Relaxed structures from a DFT study of a C dangling bond (backed by three Si) near the interface of SiO2 on the polar faces of 4H-SiC

They can include metastable forms and reference structures, such as a clean host or a free molecule. Learned potentials proposed many of the starting structures, and made any amorphous part.

A reaction's end (C91FH7O63Si120), relaxed in HSE06:
282
Lattice="11.0972 0 0 -0.4268 11.089 0 -0.8096 0.6209 25.9901" pbc="T T T"
C 4.055 4.632 0.505
C 3.167 7.625 0.632
C 4.934 1.638 0.651
C 0.973 5.3 0.736
C 6.156 6.859 0.697
C 8.273 9.026 0.71
C 10.849 0.115 0.783
C 7.97 1.019 0.751
C 1.886 2.38 0.774
C 10.007 3.05 0.806
C 7.058 3.878 0.822
C 9.19 6.063 0.816
C 0.183 8.29 0.816
C 5.307 9.816 0.795
C 2.316 10.563 0.775
Si 3.627 2.898 1.242
Si 2.752 5.853 1.179
Si 5.723 5.138 1.29
Si 7.855 7.316 1.35
Si 4.875 8.084 1.335
Si 7.037 10.313 1.295
Si 1.457 0.661 1.396
Si 6.596 2.139 1.372
Si 0.607 3.578 1.397
Si 8.773 4.326 1.444
Si -0.221 6.585 1.448
Si 1.896 8.819 1.352
Si 9.981 9.499 1.386
Si 4.035 11.043 1.367
Si 9.632 1.36 1.516
C 2.756 5.84 3.131
C 3.625 2.895 3.169
C 5.738 5.101 3.192
C 7.879 7.314 3.236
C 4.882 8.066 3.22
C 1.909 8.803 3.239
C 7.037 10.304 3.208
C 4.039 11.034 3.247
C 1.471 0.666 3.273
C 9.607 1.385 3.349
C 6.602 2.143 3.25
C 0.623 3.606 3.275
C 8.746 4.355 3.298
C -0.216 6.569 3.3
C 10.002 9.518 3.267
Si 5.313 3.38 3.847
Si 2.346 4.123 3.827
Si 4.453 6.336 3.824
Si 6.595 8.565 3.842
Si 6.174 0.419 3.873
Si 3.188 1.175 3.863
Si 0.215 1.893 3.933
Si 8.306 2.626 3.906
Si 10.458 4.844 3.91
Si 7.442 5.594 3.863
Si 1.503 7.07 3.857
Si 9.585 7.801 3.894
Si 3.611 9.303 3.868
Si 0.621 10.023 3.887
Si 8.73 10.746 3.91
C 5.317 3.377 5.745
C 2.348 4.122 5.737
C 4.458 6.338 5.727
C 6.593 8.561 5.739
C 6.173 0.413 5.761
C 3.188 1.169 5.763
C 0.205 1.895 5.804
C 8.3 2.628 5.781
C 10.45 4.847 5.782
C 7.444 5.593 5.751
C 1.499 7.07 5.751
C 9.587 7.803 5.774
C 3.611 9.301 5.762
C 0.625 10.026 5.779
C 8.727 10.751 5.787
Si 1.486 0.665 6.408
Si 9.583 1.391 6.392
Si 6.588 2.134 6.383
Si 3.617 2.889 6.389
Si 0.646 3.625 6.388
Si 8.731 4.359 6.378
Si 5.732 5.107 6.363
Si 2.767 5.84 6.384
Si -0.211 6.577 6.376
Si 7.867 7.325 6.366
Si 4.888 8.063 6.372
Si 1.912 8.795 6.392
Si 10.014 9.528 6.404
Si 7.018 10.273 6.4
Si 4.04 11.023 6.394
C 5.728 5.11 8.244
C -0.208 6.582 8.249
C 7.864 7.332 8.239
C 1.483 0.668 8.295
C 9.579 1.389 8.261
C 6.583 2.124 8.262
C 3.617 2.884 8.286
C 0.649 3.627 8.262
C 8.734 4.356 8.253
C 2.763 5.84 8.28
C 4.889 8.062 8.265
C 1.91 8.796 8.281
C 10.014 9.534 8.285
C 7.016 10.278 8.289
C 4.037 11.019 8.289
Si 6.993 3.856 8.837
Si 9.166 6.115 8.827
Si 7.876 0.916 8.919
Si 4.885 1.65 8.943
Si 1.913 2.4 8.927
Si 10.043 3.104 8.851
Si 4.036 4.607 8.919
Si 1.056 5.345 8.913
Si 6.166 6.83 8.89
Si 3.191 7.564 8.917
Si 0.201 8.3 8.904
Si 8.299 9.045 8.906
Si 5.31 9.782 8.923
Si 2.334 10.521 8.918
Si -0.661 11.265 8.911
C 10.054 3.092 10.709
C 6.984 3.847 10.685
C 9.164 6.12 10.672
C 7.879 0.922 10.826
C 1.909 2.409 10.83
C 4.039 4.608 10.823
C 1.053 5.342 10.819
C 6.167 6.83 10.784
C 3.194 7.567 10.82
C 0.195 8.294 10.791
C 8.296 9.044 10.797
C 5.31 9.783 10.825
C 2.329 10.523 10.804
C -0.667 11.273 10.799
C 4.881 1.649 10.869
Si 8.733 4.353 11.091
Si 1.473 0.675 11.408
Si 5.772 5.092 11.388
Si -0.256 6.56 11.397
Si 7.883 7.298 11.387
Si 1.898 8.798 11.419
Si 10.014 9.541 11.395
Si 7.02 10.279 11.44
Si 9.588 1.425 11.454
Si 6.606 2.164 11.452
Si 3.602 2.901 11.501
Si 0.605 3.621 11.457
Si 2.765 5.843 11.453
Si 4.902 8.059 11.464
Si 4.022 10.997 11.481
C 8.739 4.337 12.813
C 1.475 0.677 13.263
C 5.817 5.081 13.266
C -0.286 6.53 13.296
C 7.9 7.267 13.281
C 1.878 8.795 13.291
C 10.016 9.556 13.262
C 7.019 10.279 13.327
C 9.582 1.451 13.427
C 6.62 2.177 13.382
C 0.563 3.625 13.406
C 2.784 5.858 13.355
C 4.918 8.054 13.403
C 4.018 10.979 13.402
C 3.581 2.921 13.461
Si 10.193 4.79 13.842
Si 7.638 5.434 13.79
Si 9.595 7.813 13.844
Si 8.355 2.88 13.872
Si 4.554 6.297 13.918
Si 1.42 7.071 13.892
Si 0.617 10.045 13.881
Si 8.728 10.773 13.927
Si 6.168 0.429 13.966
Si 3.16 1.146 13.96
Si 0.224 1.872 13.99
Si 5.348 3.415 13.959
Si 2.244 4.197 14.039
Si 6.663 8.525 13.957
Si 3.554 9.214 14.034
C 8.72 4.405 15.13
H 1.261 7.143 15.339
O 4.787 6.162 15.546
O 9.537 7.943 15.473
O 0.667 10.214 15.525
O 6.056 0.442 15.581
O 2.948 1.027 15.589
O 0.423 1.657 15.649
O 5.509 3.632 15.588
O 6.99 8.56 15.587
O 8.734 10.511 15.556
O 1.983 4.489 15.652
O 3.323 8.938 15.651
Si 8.485 9.002 16.122
Si 1.523 0.544 16.214
H 8.703 4.445 16.215
Si 5.175 4.915 16.515
Si 6.202 0.756 17.144
H 10.383 1.771 17.088
Si 2.388 5.139 17.089
O 2.435 6.753 17.086
Si 3.065 8.25 17.112
O 7.436 1.777 17.32
O 3.866 4.571 17.395
O 4.87 1.478 17.732
O 6.254 5.284 17.651
O 8.741 8.948 17.689
O 4.516 8.197 17.806
O 1.213 11.496 17.814
O 10.002 1.555 17.947
O 6.041 10.416 17.869
O 2.062 9.1 18.057
O 1.492 4.594 18.318
Si 8.589 2.162 18.383
O 8.69 3.784 18.505
Si 5.559 9.08 18.65
O 8.925 6.483 18.702
Si 8.375 7.992 18.934
Si 1.464 10.323 18.933
O 6.766 8.085 19.046
Si 4.532 2.228 19.132
Si 5.855 5.047 19.245
O 2.971 2.613 19.27
O 5.458 3.495 19.41
Si 8.671 5.078 19.48
Si 1.865 3.718 19.644
H 4.806 5.947 19.714
O 0.055 10.026 19.652
O 8.155 1.464 19.776
O 4.852 9.565 20.005
O 7.197 5.237 20.128
O 0.509 3.016 20.179
O 2.498 10.664 20.152
O 4.945 1.171 20.27
O 9.042 8.593 20.26
O 9.762 4.855 20.64
Si 4.043 10.779 20.67
Si 10.079 9.694 20.812
O 2.416 4.667 20.866
Si 8.658 1.167 21.276
Si -0.535 3.602 21.284
O 9.229 10.978 21.303
O 9.527 2.461 21.729
O 1.037 6.711 21.743
O -0.248 9.027 22.071
O 7.338 0.942 22.207
Si 1.629 5.257 22.161
O 4.492 10.716 22.224
O 0.394 4.226 22.473
Si 0.196 7.648 22.759
Si 5.613 11.542 23.07
O 9.983 6.804 23.232
O 2.48 5.515 23.509
O 5.239 1.594 23.86
O 1.16 7.933 24.034
O 8.895 4.448 24.107
O 4.044 3.706 24.206
O 9.793 2.052 24.336
O 4.982 6.053 24.261
O 6.685 8.243 24.304
O 3.952 8.275 24.292
O 2.364 10.136 24.348
O 6.145 10.639 24.286
O 2.62 1.587 24.386
O 8.698 10.395 24.357
O -0.012 11.246 24.362
Si 9.612 5.87 24.49
Si 3.641 5.186 24.591
Si 4.07 2.221 24.752
Si 5.304 7.535 24.815
Si 2.441 8.585 24.771
Si 7.306 9.681 24.842
Si 1.486 11.334 24.924
Si 9.622 11.643 24.908
Si 8.801 3.12 25.063
O -0.078 5.671 25.315
O 7.535 2.022 25.367
F 6.467 4.428 25.406
O 8.573 6.747 25.38
H 0.992 3.008 25.67
H -0.647 8.864 25.712
H 4.477 10.45 25.693
